Relaxed structures from a DFT study of these cases:
- an O vacancy near the interface of amorphous HfO2 on amorphous InGa3Zn2O8
- an O vacancy with added F near the interface of amorphous HfO2 on amorphous InGa3Zn2O8

They can include metastable forms and reference structures, such as a clean host or a free molecule. Learned potentials proposed many of the starting structures, and made any amorphous part.

A periodic cell (FGa30Hf40In10O160Zn20, charge -1), relaxed in r2SCAN:
261
Lattice="11 0 0 0 11 0 0 0 25.96" pbc="T T T"
Ga 0.866 4.814 0.188
O 0.65 1.327 0.38
Ga 1.804 9.327 0.537
O 4.518 5.72 0.718
O 4.259 10.974 0.655
O 0.505 8.039 0.83
O 10.276 5.792 0.95
O 3.44 8.433 0.898
Zn 4.768 1.861 1.011
In 9.745 2.421 1.106
O 7.671 9.944 1.309
Zn 7.28 0.835 1.697
O 1.846 5.491 1.656
O 7.19 5.817 1.702
Zn 7.068 7.935 1.778
In 9.777 9.759 1.797
O 1.053 10.346 1.909
Ga 1.41 1.276 2.135
O 6.244 2.603 2.1
Zn 5.727 4.551 2.085
Ga 4.491 9.779 2.095
O 3.17 2.011 2.215
Ga 0.51 6.731 2.269
O 9.002 7.731 2.313
O 9.339 0.812 2.437
O 0.591 3.013 2.396
Ga 8.895 5.55 2.548
In 3.472 6.759 2.469
O 8.894 3.663 2.597
Zn 2.679 3.846 2.687
O 5.234 8.091 2.832
O 5.727 0.079 2.993
O 1.702 7.821 3.154
O 4.288 4.927 3.37
O 3.327 10.114 3.486
Zn 7.513 2.821 3.642
O 10.6 5.748 3.559
Ga 1.464 9.627 3.714
Zn 3.948 0.967 3.793
Ga 0.238 4.045 3.929
O 10.319 9.566 3.908
O 1.164 0.705 4.033
O 8.182 5.988 4.294
In 10.063 0.761 4.451
O 1.983 4.337 4.5
In 9.035 7.913 4.473
Ga 6.737 10.697 4.465
Ga 5.439 7.952 4.692
O 7.114 8.931 4.652
O 8.003 1.036 4.896
O 3.479 6.925 4.88
O 10.469 2.907 5.142
O 6.513 3.546 5.062
Ga 3.528 5.077 5.19
O 3.536 1.869 5.394
Ga 7.142 5.167 5.537
O 1.622 9.346 5.599
O 5.928 6.516 5.658
O 5.88 0.276 5.983
In 1.757 1.007 6.091
Ga 2.778 8.057 6.135
Zn 5.001 2.813 6.184
O 4.586 8.733 6.322
O 10.667 0.131 6.384
O 9.747 7.795 6.42
Zn 10.987 9.219 6.699
Ga 7.507 1.151 6.79
O 4.308 4.586 6.8
Ga 10.519 3.356 6.925
Ga 4.754 10.406 7.125
F 1.728 4.16 7.332
O 7.775 5.25 7.288
Zn 5.699 7.224 7.387
O 8.994 2.333 7.499
O 10.342 5.062 7.53
O 3.028 10.963 7.457
O 6.286 2.325 7.577
Ga 9.063 6.597 7.65
O 0.596 1.977 7.726
O 2.026 7.447 7.701
O 8.362 10.809 7.822
Ga 10.066 0.725 8.166
Zn 0.979 5.825 8.154
O 7.415 7.702 8.235
O 0.386 9.88 8.646
O 5.792 10.425 8.62
In 7.677 3.632 8.66
Ga 4.245 4.693 8.748
O 4.568 6.674 8.841
Zn 1.81 2.796 8.947
Ga 7.474 9.479 8.854
Ga 2.203 10.33 8.983
O 3.777 2.9 9.118
Zn 5.482 1.536 9.18
O 10.168 6.988 9.212
Ga 2.845 7.393 9.453
O 6.012 4.64 9.643
O 3.491 9.158 9.594
O 2.412 5.533 9.661
Ga 10.697 8.736 9.996
O 1.992 0.737 10.08
O 9.906 1.07 10.056
O 7.176 2.08 10.09
In 6.33 6.681 10.174
O 8.937 9.395 10.158
O 8.864 4.196 10.438
O 6.428 8.859 10.492
Ga 9.567 5.912 10.649
O 1.325 7.921 10.592
O 1.163 3.183 10.744
Ga 4.873 9.908 10.689
O 4.853 0.731 10.788
Ga 8.305 0.944 10.994
Zn 0.461 0.498 11.15
In 3.31 2.025 11.178
O 8.15 6.884 11.194
Ga 1.866 4.849 11.41
Zn 7.224 3.502 11.538
O 3.556 4.037 11.706
O 10.977 5.361 11.677
Ga 7.948 8.83 11.691
O 5.086 6.72 11.862
O 0.065 9.657 11.869
In 10.277 3.166 11.964
O 7.663 10.715 12.213
O 4.509 9.405 12.407
O 8.361 2.12 12.496
Ga 4.764 5.087 12.497
Ga 1.13 8.105 12.482
O 2.103 6.388 12.809
O 0.026 1.351 12.865
O 2.885 1.029 12.973
O 6.253 4.146 12.99
Zn 5.685 8.089 13.192
O 1.324 3.813 13.322
O 10.586 7.461 13.406
O 7.585 8.281 13.387
Zn 10.363 10.449 13.468
Zn 3.452 10.274 13.64
O 9.728 4.206 13.792
Hf 0.234 5.568 13.845
Hf 7.42 0.84 14.061
Hf 1.619 2.052 14.079
O 2.111 8.664 14.06
O 4.283 5.276 14.344
Zn 8.932 7.523 14.527
O 5.746 2.043 14.698
Hf 3.169 6.952 14.682
O 8.896 10.697 14.731
Hf 5.685 4.03 15.037
O 4.91 7.969 14.972
O 0.455 10.706 15.085
O 8.505 2.161 15.325
O 1.646 5.711 15.343
O 6.111 10.633 15.275
O 3.098 2.542 15.504
O 3.273 10.634 15.542
O 7.282 5.08 15.588
O 10.054 5.982 15.601
O 0.503 2.109 15.78
Hf 9.096 4.13 15.768
Hf 9.949 0.848 16.099
Hf 4.614 1.01 16.103
O 7.949 7.91 16.149
Hf 1.57 9.459 16.149
Hf 6.158 8.876 16.418
O 2.704 7.674 16.599
O 10.989 8.114 16.726
O 5.399 3.933 17.034
O 10.945 4.102 17.006
Hf 0.67 6.206 17.06
Hf 1.843 2.984 17.157
O 5.471 7.181 17.545
O 10.069 10.388 17.514
O 5.947 1.198 17.617
O 8.43 4.272 17.698
Hf 9.126 8.493 17.744
Hf 6.83 5.621 17.796
O 9.523 1.833 17.883
O 3.49 1.857 17.891
O 4.927 9.704 17.931
O 7.471 9.685 17.92
O 2.131 10.094 17.906
O 2.168 4.83 18.002
Hf 3.679 8.072 18.428
O 1.041 1.792 18.59
O 8.226 6.838 18.673
Hf 5.274 2.832 18.802
Hf 10.047 3.644 18.869
O 10.741 5.754 18.885
O 1.649 7.51 18.988
Hf 6.396 10.924 19.222
Hf 10.058 0.42 19.258
Hf 2.66 0.492 19.32
O 6.056 4.764 19.415
O 10.126 8.424 19.549
O 3.829 6.445 19.671
O 6.913 2.085 19.796
Hf 1.773 5.618 19.912
O 4.619 0.92 19.995
O 3.246 9.408 20.098
O 8.352 10.799 20.13
O 8.839 4.515 20.239
O 0.758 10.78 20.186
O 0.712 3.904 20.319
O 4.17 3.427 20.424
Hf 9.455 6.484 20.43
O 9.83 2.089 20.465
Hf 0.959 8.761 20.511
O 6.132 9.727 20.936
O 2.351 1.596 21.142
Hf 4.737 5.304 21.168
Hf 7.632 3.229 21.281
O 0.4 6.774 21.261
O 8.047 7.664 21.31
Hf 0.545 2.291 21.519
O 2.651 5.57 21.738
Hf 8.097 9.606 21.806
Hf 4.36 9.024 21.862
O 10.262 9.448 21.935
Hf 4.206 1.991 21.992
O 6.638 4.874 21.968
O 5.29 7.158 22.008
O 2.271 8.417 22.152
O 6.226 2.115 22.496
O 9.134 5.686 22.457
O 4.218 10.942 22.516
O 8.701 2.786 22.945
O 4.24 3.951 22.894
Hf 7.232 6.647 22.935
O 0.467 3.463 23.122
Hf 1.621 6.735 23.07
O 0.41 0.916 23.223
O 7.192 8.679 23.483
O 8.661 10.734 23.489
Hf 10.657 10.127 23.74
Hf 9.643 4.362 23.874
O 3.158 1.691 24.01
O 0.313 8.173 23.967
O 4.271 8.902 24.011
Hf 7.097 2.176 24.403
O 5.789 5.936 24.449
O 3.097 6.337 24.394
O 0.307 5.762 24.512
Hf 3.911 10.84 24.55
O 6.06 0.282 24.686
Hf 1.261 2.156 24.654
O 8.474 6.544 24.721
Hf 4.141 4.455 24.782
O 1.905 10.263 24.932
O 8.009 3.913 25.049
Hf 7.483 9.927 25.142
O 5.408 2.968 25.393
Hf 10.183 7.321 25.399
Hf 4.624 7.429 25.354
O 10.661 3.469 25.522
O 2.326 3.796 25.464
O 9.588 9.383 25.504
Zn 7.187 5.469 25.803
O 8.213 1.265 25.873
O 6.29 8.346 25.951

A periodic cell (FGa30Hf40In10O160Zn20, charge -1), relaxed in r2SCAN:
261
Lattice="11 0 0 0 11 0 0 0 25.96" pbc="T T T"
O 6.308 8.372 0.009
Ga 0.87 4.844 0.193
O 0.646 1.34 0.377
Ga 1.817 9.334 0.534
O 4.282 10.984 0.649
O 4.531 5.727 0.715
O 0.603 7.977 0.767
O 3.463 8.446 0.902
Zn 4.77 1.888 0.959
O 10.264 5.81 0.954
In 9.738 2.459 1.113
O 7.697 9.964 1.322
Zn 7.288 0.863 1.713
O 1.847 5.516 1.66
O 7.206 5.876 1.71
Zn 7.106 7.973 1.802
In 9.785 9.84 1.84
O 1.01 10.337 1.894
Ga 1.399 1.308 2.122
O 3.157 2.05 2.141
O 6.199 2.607 2.144
Zn 5.748 4.576 2.092
Ga 4.51 9.759 2.076
Ga 0.496 6.758 2.265
O 9.084 7.804 2.327
O 0.577 3.047 2.399
O 9.351 0.87 2.466
In 3.462 6.784 2.459
O 8.837 3.692 2.573
Ga 8.899 5.567 2.556
Zn 2.684 3.87 2.666
O 5.245 8.082 2.841
O 5.778 0.036 2.967
O 1.672 7.854 3.172
O 4.302 4.959 3.366
O 3.322 10.163 3.429
Zn 4.089 1.007 3.629
O 10.583 5.775 3.557
Zn 7.517 2.813 3.671
Ga 1.474 9.67 3.706
Ga 0.236 4.081 3.942
O 1.166 0.745 3.996
O 10.312 9.67 4.002
O 8.174 6.061 4.294
O 1.977 4.431 4.445
In 10.087 0.847 4.521
In 9.091 7.952 4.49
Ga 6.765 10.642 4.455
Ga 5.448 7.891 4.705
O 7.119 8.875 4.652
O 3.5 6.986 4.848
O 7.997 1.008 4.87
O 10.343 2.97 5.094
O 6.561 3.577 5.11
O 3.713 1.873 5.223
Ga 3.527 5.13 5.154
Ga 7.213 5.194 5.562
O 1.644 9.432 5.604
O 5.89 6.447 5.715
O 5.917 0.203 5.983
In 1.959 1.054 5.957
Ga 2.769 8.098 6.118
Zn 4.986 2.901 6.162
O 4.593 8.722 6.348
O 9.768 7.954 6.452
O 10.876 0.443 6.551
F 1.653 3.002 6.714
Zn 10.983 9.434 6.72
Ga 7.427 1.161 6.76
O 4.106 4.582 6.821
Ga 10.483 3.392 6.888
O 10.579 5.204 7.151
Ga 4.792 10.389 7.154
O 8.794 2.393 7.341
O 7.929 5.238 7.288
Zn 5.689 7.263 7.415
O 3.088 0.035 7.463
O 6.166 2.303 7.587
Ga 9.151 6.634 7.588
O 2.072 7.432 7.677
O 8.385 10.845 7.808
Zn 0.938 5.894 8.217
O 7.438 7.698 8.2
Ga 9.912 0.969 8.26
O 10.984 2.498 8.415
In 7.606 3.612 8.648
O 5.831 10.402 8.646
O 0.464 9.765 8.657
Ga 4.173 4.681 8.761
Ga 7.527 9.465 8.837
O 4.554 6.674 8.87
Ga 2.221 10.33 8.948
Zn 1.748 2.628 8.972
O 3.676 2.893 9.114
Zn 5.393 1.556 9.188
O 10.222 6.869 9.19
Ga 2.859 7.399 9.428
O 5.971 4.638 9.578
O 2.362 5.475 9.565
O 3.499 9.167 9.589
O 1.926 0.743 10.026
Ga 10.745 8.678 9.993
O 7.103 2.086 10.113
O 8.976 9.283 10.146
O 9.78 0.961 10.178
In 6.326 6.66 10.171
O 8.845 4.139 10.436
O 6.455 8.828 10.485
O 1.354 7.829 10.599
Ga 9.564 5.843 10.654
Ga 4.904 9.896 10.677
O 4.772 0.718 10.765
O 1.238 3.111 10.883
Zn 0.42 0.438 11.136
Ga 8.178 0.932 11.061
In 3.248 2.026 11.217
O 8.153 6.823 11.175
Ga 1.879 4.827 11.397
Zn 7.23 3.506 11.564
O 3.593 4.069 11.653
O 10.986 5.292 11.671
Ga 7.97 8.778 11.682
O 5.106 6.715 11.876
O 0.097 9.599 11.872
In 10.275 3.099 11.96
O 7.605 10.657 12.243
O 4.553 9.399 12.403
O 8.299 2.096 12.548
Ga 4.763 5.092 12.525
Ga 1.147 8.05 12.49
O 2.119 6.332 12.805
O 0.004 1.298 12.868
O 2.875 0.984 12.986
O 6.254 4.148 13.005
Zn 5.719 8.085 13.201
O 1.348 3.756 13.415
O 10.606 7.402 13.397
O 7.627 8.224 13.38
Zn 10.376 10.398 13.473
Zn 3.472 10.24 13.635
O 9.735 4.157 13.793
Hf 0.258 5.506 13.852
Hf 7.411 0.804 14.094
Hf 1.588 1.97 14.112
O 2.13 8.63 14.052
O 4.286 5.249 14.369
Zn 8.953 7.465 14.54
O 5.737 2.021 14.719
Hf 3.186 6.938 14.698
O 8.914 10.668 14.736
Hf 5.704 4.01 15.048
O 4.935 7.944 14.976
O 0.49 10.718 15.076
O 6.114 10.608 15.293
O 8.491 2.129 15.356
O 1.659 5.711 15.356
O 3.078 2.475 15.527
O 3.292 10.588 15.542
O 7.303 5.058 15.593
O 10.063 5.95 15.595
O 0.474 2.104 15.815
Hf 9.109 4.094 15.777
Hf 9.947 0.826 16.114
Hf 4.604 0.986 16.122
O 7.961 7.893 16.158
Hf 1.583 9.452 16.161
Hf 6.171 8.856 16.433
O 2.725 7.678 16.606
O 10.995 8.1 16.72
O 5.408 3.933 17.045
O 10.954 4.101 17.02
Hf 0.672 6.193 17.064
Hf 1.844 2.975 17.169
O 10.095 10.376 17.527
O 5.949 1.193 17.627
O 5.483 7.171 17.557
O 8.443 4.261 17.705
Hf 6.847 5.61 17.803
Hf 9.137 8.486 17.75
O 9.527 1.82 17.898
O 3.496 1.857 17.912
O 4.94 9.697 17.941
O 7.486 9.682 17.924
O 2.136 10.108 17.907
O 2.176 4.826 18.009
Hf 3.693 8.067 18.438
O 1.044 1.798 18.61
O 8.238 6.833 18.68
Hf 5.283 2.83 18.811
Hf 10.058 3.637 18.881
O 10.751 5.754 18.894
O 1.662 7.512 18.992
Hf 6.407 10.925 19.23
Hf 10.071 0.416 19.273
Hf 2.669 0.495 19.338
O 6.074 4.76 19.425
O 10.139 8.425 19.554
O 3.841 6.441 19.677
O 6.923 2.084 19.802
Hf 1.783 5.62 19.918
O 4.63 0.922 20.008
O 3.256 9.409 20.101
O 8.36 10.8 20.135
O 8.849 4.514 20.242
O 0.775 10.779 20.195
O 0.72 3.91 20.328
O 4.181 3.432 20.432
Hf 9.467 6.486 20.436
O 9.841 2.086 20.48
Hf 0.972 8.762 20.517
O 6.142 9.735 20.95
O 2.359 1.607 21.152
Hf 4.748 5.309 21.18
Hf 7.639 3.236 21.286
O 0.413 6.782 21.265
O 8.061 7.677 21.312
Hf 0.552 2.304 21.534
O 2.66 5.578 21.745
Hf 8.111 9.617 21.819
Hf 4.37 9.032 21.868
O 10.266 9.474 21.935
Hf 4.214 2.001 22.002
O 6.65 4.882 21.977
O 5.303 7.168 22.013
O 2.284 8.426 22.16
O 9.148 5.694 22.446
O 6.234 2.124 22.499
O 4.22 10.952 22.519
O 4.252 3.966 22.9
Hf 7.252 6.656 22.935
O 8.703 2.811 22.959
O 0.469 3.482 23.131
Hf 1.631 6.745 23.077
O 0.426 0.932 23.233
O 7.229 8.682 23.505
O 8.674 10.755 23.502
Hf 10.668 10.144 23.746
Hf 9.643 4.394 23.894
O 0.304 8.184 23.947
O 3.17 1.707 24.022
O 4.293 8.913 24.015
Hf 7.115 2.185 24.402
O 3.117 6.356 24.395
O 0.317 5.78 24.516
O 5.813 5.953 24.456
Hf 3.92 10.851 24.552
O 6.073 0.294 24.681
Hf 1.268 2.182 24.661
O 8.505 6.51 24.71
Hf 4.148 4.476 24.788
O 1.919 10.27 24.932
O 8.026 3.91 25.084
Hf 7.502 9.953 25.159
O 5.428 2.991 25.387
Hf 4.655 7.442 25.355
Hf 10.194 7.351 25.403
O 10.673 3.49 25.53
O 2.334 3.822 25.467
O 9.615 9.401 25.521
Zn 7.205 5.478 25.816
O 8.212 1.266 25.886

A periodic cell (FGa30Hf40In10O160Zn20, charge +1), relaxed in r2SCAN:
261
Lattice="11 0 0 0 11 0 0 0 25.96" pbc="T T T"
O 6.276 8.376 0.004
Ga 0.886 4.816 0.178
O 0.643 1.307 0.366
Ga 1.837 9.328 0.523
O 4.535 5.713 0.729
O 4.296 10.957 0.657
O 10.305 5.799 0.95
O 0.518 8.062 0.851
O 3.464 8.421 0.91
Zn 4.803 1.854 0.971
In 9.761 2.405 1.064
O 7.711 9.936 1.306
Zn 7.304 0.821 1.692
O 1.855 5.482 1.67
O 7.193 5.804 1.679
Zn 7.091 7.926 1.748
In 9.813 9.763 1.765
O 1.097 10.345 1.914
Zn 5.73 4.522 2.04
Ga 1.44 1.264 2.096
O 6.261 2.581 2.143
Ga 4.529 9.734 2.077
O 3.192 1.998 2.162
Ga 0.548 6.748 2.266
O 9.026 7.73 2.273
O 9.382 0.811 2.425
O 0.641 3.018 2.363
In 3.514 6.724 2.441
Ga 8.915 5.587 2.48
O 8.978 3.697 2.561
Zn 2.632 3.807 2.672
O 5.272 8.032 2.862
O 5.788 0.02 2.967
O 1.767 7.796 3.18
O 4.255 4.838 3.349
O 3.381 10.114 3.477
Zn 7.606 2.847 3.606
O 10.608 5.799 3.57
Zn 4.066 0.97 3.674
Ga 1.536 9.623 3.68
Ga 0.171 4.051 3.846
O 10.358 9.552 3.906
O 1.2 0.727 4.03
O 8.157 6.04 4.228
In 10.104 0.726 4.426
In 9.108 7.894 4.429
Ga 6.784 10.636 4.441
O 1.893 4.233 4.601
Ga 5.546 7.839 4.701
O 7.171 8.879 4.694
O 8.05 0.967 4.882
O 3.556 6.829 4.907
O 10.288 2.935 5.015
O 6.715 3.55 5.111
Ga 3.501 4.969 5.116
O 3.697 1.916 5.257
Ga 7.301 5.187 5.569
O 1.646 9.325 5.558
O 6.033 6.482 5.814
O 5.921 0.259 5.95
In 1.922 1.128 5.986
Ga 2.786 8.024 6.042
Zn 5.186 2.756 6.077
O 4.585 8.711 6.29
O 10.691 0.176 6.406
O 9.832 7.752 6.424
Zn 0.012 9.271 6.612
Ga 7.566 1.102 6.743
O 4.269 4.43 6.707
Ga 10.5 3.193 6.784
Ga 4.759 10.405 7.049
O 8.212 5.207 7.227
Zn 5.515 7.308 7.427
O 3.057 10.989 7.375
O 0.88 2.11 7.512
O 9.074 2.222 7.519
O 6.397 2.302 7.567
Ga 8.847 6.886 7.705
O 2.005 7.486 7.657
O 8.353 10.735 7.809
O 10.849 4.535 7.939
Zn 0.681 6.174 7.98
Ga 10.062 0.58 8.176
O 7.279 7.751 8.231
Ga 4.408 4.687 8.547
In 7.808 3.601 8.647
O 0.365 9.911 8.63
O 5.761 10.413 8.576
O 2.523 4.752 8.838
O 4.454 6.681 8.901
Ga 7.41 9.515 8.894
Ga 2.193 10.442 8.899
F 4.081 2.777 9.032
Zn 1.149 3.263 8.987
O 10.116 6.98 9.134
Zn 5.681 1.38 9.167
O 6.095 4.714 9.379
Ga 2.781 7.498 9.429
O 3.44 9.232 9.562
O 2.022 5.732 9.81
O 1.958 0.784 10.046
O 9.944 1.028 10.032
Ga 10.69 8.829 10.045
O 7.243 2.076 10.105
O 8.905 9.378 10.148
In 6.269 6.684 10.205
O 8.842 4.184 10.468
O 6.376 8.883 10.498
Ga 9.552 5.896 10.633
O 1.276 7.951 10.598
Ga 4.803 9.922 10.726
O 4.825 0.747 10.754
O 1.107 3.173 10.855
Ga 8.365 0.927 11.021
In 3.254 2.029 11.104
O 8.131 6.899 11.111
Zn 0.498 0.545 11.201
O 3.552 4.081 11.492
Zn 7.239 3.459 11.586
Ga 1.8 4.818 11.627
O 10.9 5.373 11.742
Ga 7.914 8.83 11.701
O 5.049 6.698 11.87
O 0.042 9.686 11.87
In 10.234 3.18 12.076
O 7.681 10.704 12.218
O 4.447 9.386 12.418
O 8.377 2.102 12.518
Ga 4.708 5.055 12.491
Ga 1.099 8.123 12.512
O 2.059 6.402 12.825
O 2.876 1.058 12.932
O 0.031 1.366 12.904
O 6.184 4.101 12.961
Zn 5.644 8.078 13.21
O 1.349 3.858 13.353
O 10.548 7.502 13.437
O 7.546 8.233 13.368
Zn 10.343 10.458 13.491
Zn 3.42 10.297 13.655
O 9.722 4.204 13.855
Hf 0.17 5.617 13.917
Hf 7.406 0.826 14.109
Hf 1.657 2.07 14.109
O 2.096 8.665 14.064
O 4.223 5.257 14.309
Zn 8.89 7.548 14.562
O 5.751 2.045 14.736
Hf 3.148 6.964 14.708
O 8.881 10.678 14.76
O 4.896 7.952 14.984
Hf 5.629 4.023 15.068
O 0.445 10.704 15.084
O 8.502 2.148 15.338
O 6.092 10.624 15.266
O 1.613 5.734 15.365
O 3.127 2.576 15.502
O 3.231 10.668 15.536
O 7.246 5.055 15.589
O 10.008 5.992 15.639
O 0.533 2.105 15.792
Hf 9.062 4.12 15.825
Hf 9.957 0.852 16.111
Hf 4.609 1 16.134
O 7.921 7.902 16.174
Hf 1.541 9.464 16.179
Hf 6.138 8.882 16.445
O 2.694 7.694 16.608
O 10.972 8.117 16.737
O 10.936 4.107 17.019
O 5.356 3.962 17.05
Hf 0.66 6.218 17.104
Hf 1.846 2.998 17.182
O 10.07 10.393 17.519
O 5.959 1.219 17.62
O 5.455 7.205 17.568
O 8.406 4.28 17.733
Hf 6.819 5.644 17.815
Hf 9.112 8.501 17.764
O 9.536 1.848 17.88
O 3.49 1.854 17.89
O 4.897 9.745 17.903
O 7.456 9.695 17.924
O 2.108 10.102 17.922
O 2.163 4.843 18.015
Hf 3.665 8.09 18.446
O 1.048 1.81 18.611
O 8.217 6.848 18.692
Hf 5.273 2.845 18.814
Hf 10.052 3.654 18.896
O 10.733 5.756 18.906
O 1.64 7.511 18.99
Hf 6.406 10.95 19.234
Hf 10.064 0.433 19.263
Hf 2.668 0.497 19.334
O 6.055 4.778 19.427
O 10.124 8.43 19.555
O 3.825 6.464 19.688
O 6.918 2.098 19.798
Hf 1.779 5.626 19.937
O 4.63 0.935 19.997
O 3.25 9.425 20.098
O 8.359 10.811 20.131
O 0.757 10.797 20.203
O 0.721 3.909 20.33
O 8.848 4.528 20.265
O 4.17 3.438 20.429
O 9.835 2.099 20.464
Hf 9.457 6.495 20.453
Hf 0.953 8.773 20.521
O 6.136 9.733 20.925
O 2.37 1.593 21.148
Hf 4.747 5.316 21.179
Hf 7.634 3.238 21.287
O 0.408 6.781 21.273
O 8.048 7.674 21.321
Hf 0.56 2.279 21.512
O 2.662 5.575 21.756
Hf 8.097 9.617 21.808
Hf 4.369 9.03 21.862
O 10.267 9.441 21.938
Hf 4.22 1.998 21.996
O 6.649 4.886 21.979
O 5.295 7.166 22.02
O 2.28 8.427 22.148
O 6.239 2.124 22.502
O 9.143 5.707 22.487
O 4.241 10.948 22.518
O 8.721 2.778 22.936
O 4.255 3.956 22.898
Hf 7.239 6.662 22.946
O 0.498 3.454 23.116
Hf 1.636 6.749 23.078
O 0.431 0.915 23.219
O 7.175 8.701 23.48
O 8.672 10.742 23.489
Hf 10.668 10.133 23.736
Hf 9.683 4.345 23.85
O 3.191 1.702 24.02
O 0.341 8.186 23.984
O 4.272 8.904 24.011
Hf 7.124 2.184 24.395
O 3.101 6.332 24.414
O 0.316 5.768 24.511
O 5.795 5.939 24.455
Hf 3.942 10.847 24.549
Hf 1.286 2.148 24.647
O 6.083 0.299 24.692
O 8.462 6.619 24.747
Hf 4.149 4.453 24.78
O 1.936 10.281 24.936
O 8.052 3.922 25.037
Hf 7.499 9.932 25.137
Hf 4.638 7.432 25.337
O 5.447 2.99 25.409
Hf 10.197 7.328 25.4
O 10.691 3.469 25.51
O 2.343 3.791 25.474
O 9.612 9.399 25.499
Zn 7.21 5.465 25.779
O 8.229 1.273 25.878
